Relaxed structures from a DFT study of the aqueous equilibrium [Fe(H2O)6]³⁺ + C2H3N ⇌ [Fe(C2H3N)(H2O)5]³⁺ + H2O; ligand, in any protonation state: acetonitrile

They can include metastable forms and fragments. Learned potentials proposed many of the starting structures.

A dissolved species (2 C, 1 Fe, 13 H, 1 N and 5 O atoms, charge +3, sextet), relaxed in B3LYP-D4 in a continuum of water:
22
pbc="F F F"
Fe -0.245 0.201 -0.649
C 1.497 -1.163 3.441
C 0.964 -0.733 2.173
N 0.535 -0.388 1.157
H 0.714 -1.066 4.21
H 1.812 -2.215 3.36
H 2.36 -0.532 3.703
O 0.845 1.924 -0.662
O -1.024 0.781 -2.436
O 1.283 -0.748 -1.601
O -1.397 -1.479 -0.78
O -1.75 1.137 0.358
H -1.279 -2.07 -1.546
H 1.221 -0.869 -2.566
H -1.862 0.396 -2.752
H -1.594 1.546 1.229
H 1.577 2.005 -1.301
H -1.009 1.72 -2.693
H -2.342 1.73 -0.139
H 0.371 2.776 -0.652
H 1.678 -1.557 -1.23
H -2.355 -1.395 -0.624

A dissolved species (2 C, 1 Fe, 15 H, 1 N and 6 O atoms, charge +3, sextet), relaxed in B3LYP-D4 in a continuum of water:
25
pbc="F F F"
Fe -0.313 -0.343 -0.495
C 1.719 2.479 2.601
C 1.079 1.598 1.654
N 0.569 0.894 0.894
H 1.386 3.511 2.413
H 1.438 2.176 3.621
H 2.81 2.409 2.477
O 0.976 -1.891 0.405
O 1.585 -0.346 -1.512
O -0.477 0.945 -2.177
O -1.994 0.992 -0.148
O -1.003 -1.763 -1.796
O -1.565 -1.376 0.885
H 0.951 -1.956 1.376
H 0.806 -2.79 0.074
H 1.955 0.519 -1.76
H 2.259 -0.797 -0.974
H -1.334 1.383 -2.318
H -0.189 0.604 -3.042
H -2.22 1.142 0.787
H -2.824 0.716 -0.578
H -1.105 -2.676 -1.472
H -0.588 -1.814 -2.676
H -2.525 -1.29 0.749
H -1.395 -2.326 1.011

A dissolved species (2 C, 1 Fe, 13 H, 1 N and 5 O atoms, charge +3, sextet), relaxed in B3LYP-D4 in a continuum of water:
22
pbc="F F F"
Fe 0.553 -0.464 -0.043
C -2.977 2.557 0.11
C -1.881 1.623 0.076
N -1.002 0.873 0.047
H -2.602 3.542 0.431
H -3.737 2.195 0.82
H -3.414 2.634 -0.898
O -0.722 -2.055 -0.193
O 1.947 1.019 0.063
O 0.562 -0.291 -2.072
O 2.086 -1.796 -0.133
O 0.5 -0.614 1.985
H 1.261 -1.016 2.441
H -0.81 -2.654 0.57
H 2.51 1.179 -0.717
H 2.975 -1.551 0.18
H 1.041 -0.961 -2.593
H 2.519 1.072 0.85
H -0.668 -2.609 -0.993
H -0.25 -0.067 -2.561
H 0.174 0.116 2.542
H 1.936 -2.733 0.088

A dissolved species (2 C, 1 Fe, 15 H, 1 N and 6 O atoms, charge +3, sextet), relaxed in B3LYP-D4 in a continuum of water:
25
pbc="F F F"
Fe -0.137 -0.091 0.66
C 0.22 0.588 -3.935
C 0.117 0.389 -2.511
N 0.032 0.228 -1.369
H 0.736 -0.275 -4.383
H 0.791 1.509 -4.13
H -0.792 0.679 -4.359
O -0.389 2.035 0.854
O -0.04 -0.309 2.691
O 1.254 -1.708 0.681
O -2.19 0.292 1.053
O -1.272 -1.804 -0.04
O 1.852 0.858 0.753
H -1.117 2.44 0.351
H 0.426 2.503 0.599
H -0.492 0.35 3.249
H 0.823 -0.491 3.103
H 2.06 -1.587 1.214
H 0.902 -2.583 0.922
H -2.402 0.873 1.805
H -2.786 -0.474 1.115
H -0.86 -2.331 -0.747
H -1.521 -2.442 0.653
H 2.262 0.836 1.635
H 2.524 0.514 0.138

A dissolved species (2 C, 1 Fe, 13 H, 1 N and 5 O atoms, charge +3, sextet), relaxed in B3LYP-D4 in a continuum of water:
22
pbc="F F F"
Fe -0.432 0.338 0.469
C 2.53 -1.482 -2.618
C 1.61 -0.913 -1.666
N 0.873 -0.458 -0.901
H 2.573 -2.572 -2.468
H 3.527 -1.042 -2.461
H 2.177 -1.258 -3.636
O -1.12 1.655 -0.919
O 0.264 -0.992 1.845
O -1.92 -0.962 -0.054
O 0.948 1.71 1.084
O -1.702 1.128 1.845
H -2.462 0.607 2.162
H 1.334 1.618 1.974
H -0.252 -1.123 2.661
H -1.947 2.132 -0.724
H -2.743 -0.6 -0.427
H 0.768 2.656 0.941
H -1.353 1.638 2.598
H -2.169 -1.659 0.58
H 0.622 -1.859 1.583
H -1.127 1.436 -1.869

A dissolved species (2 C, 1 Fe, 13 H, 1 N and 5 O atoms, charge +3, sextet), relaxed in B3LYP-D4 in a continuum of water:
22
pbc="F F F"
Fe 0.509 -0.123 0.5
C -2.518 0.464 -2.98
C -1.577 0.275 -1.906
N -0.822 0.124 -1.043
H -2.426 -0.37 -3.693
H -3.537 0.49 -2.563
H -2.298 1.417 -3.486
O 1.951 0.819 -0.579
O 1.821 -0.407 2.027
O -0.958 -1.061 1.561
O 1.13 -1.924 -0.237
O -0.006 1.66 1.354
H 1.725 1.501 -1.238
H 2.753 1.118 -0.113
H 1.711 0.084 2.861
H 2.123 -1.306 2.246
H -1.898 -0.844 1.424
H -0.825 -1.182 2.519
H 2.061 -2.019 -0.51
H 0.887 -2.731 0.252
H -0.472 1.649 2.21
H 0.666 2.364 1.397

A dissolved species (2 C, 1 Fe, 13 H, 1 N and 5 O atoms, charge +3, sextet), relaxed in B3LYP-D4 in a continuum of water:
22
pbc="F F F"
Fe 0.388 -0.472 0.374
C -2.266 2.433 -2.101
C -1.45 1.522 -1.34
N -0.793 0.793 -0.729
H -2.233 3.427 -1.626
H -3.303 2.061 -2.116
H -1.875 2.495 -3.128
O 1.441 -1.061 -1.273
O -0.938 -1.989 0.081
O -0.586 0.001 2.105
O 1.568 -1.708 1.48
O 1.704 1.057 0.652
H 1.441 -2.005 -1.512
H 2.352 -0.732 -1.385
H -1.462 -2.051 -0.738
H -0.653 -2.891 0.314
H -0.087 0.445 2.814
H -1.145 -0.679 2.523
H 1.642 -1.581 2.443
H 2.439 -1.987 1.145
H 1.404 1.983 0.707
H 2.411 0.94 1.311

A dissolved species with 12 outer waters (2 C, 1 Fe, 37 H, 1 N and 17 O atoms, charge +3, sextet), relaxed in B3LYP-D4 in a continuum of water:
58
pbc="F F F"
Fe 0.619 -0.197 0.117
C 3.068 -1.9 3.768
C 2.31 -1.38 2.653
N 1.706 -0.964 1.761
H 2.677 -2.891 4.043
H 4.126 -1.986 3.475
H 2.974 -1.212 4.622
O 1.469 1.615 0.4
O -0.553 0.527 -1.364
O 2.144 -0.659 -1.103
O -0.151 -2.096 -0.145
O -0.877 0.226 1.466
H -0.212 -2.398 -1.093
H 1.962 -0.935 -2.049
H -1.34 -0.041 -1.64
H -0.558 0.561 2.374
H 1.847 2.054 -0.426
H -0.103 0.869 -2.193
H -1.455 0.956 1.117
H 0.957 2.308 0.906
H 2.93 -1.182 -0.76
H -1.075 -2.178 0.212
O 4.219 -1.984 -0.165
H 3.968 -2.853 0.189
H 4.888 -2.177 -0.841
O -4.689 0.206 -3.227
H -5.498 -0.328 -3.269
H -4.971 1.043 -2.825
O -0.64 -2.679 -2.732
H -0.899 -3.572 -3.006
H -1.474 -2.154 -2.649
O 1.507 -1.293 -3.589
H 2.117 -1.785 -4.158
H 0.721 -1.876 -3.432
O -2.677 -1.851 0.727
H -3.188 -2.463 1.279
H -2.381 -1.129 1.313
O 0.769 1.306 -3.509
H 1.079 0.404 -3.768
H 0.303 1.675 -4.275
O -2.076 2.32 0.271
H -3.026 2.462 0.136
H -1.722 1.994 -0.579
O -2.604 -0.994 -1.947
H -2.875 -1.307 -1.058
H -3.393 -0.571 -2.369
O -0.008 3.382 1.751
H 0.21 4.324 1.682
H -0.847 3.252 1.256
O -0.024 1.32 3.649
H -0.694 1.39 4.37
H 0.017 2.204 3.23
O 2.361 2.747 -1.79
H 1.879 2.266 -2.505
H 3.301 2.577 -1.952
O -1.886 1.379 5.678
H -1.549 1.772 6.499
H -2.681 1.897 5.471
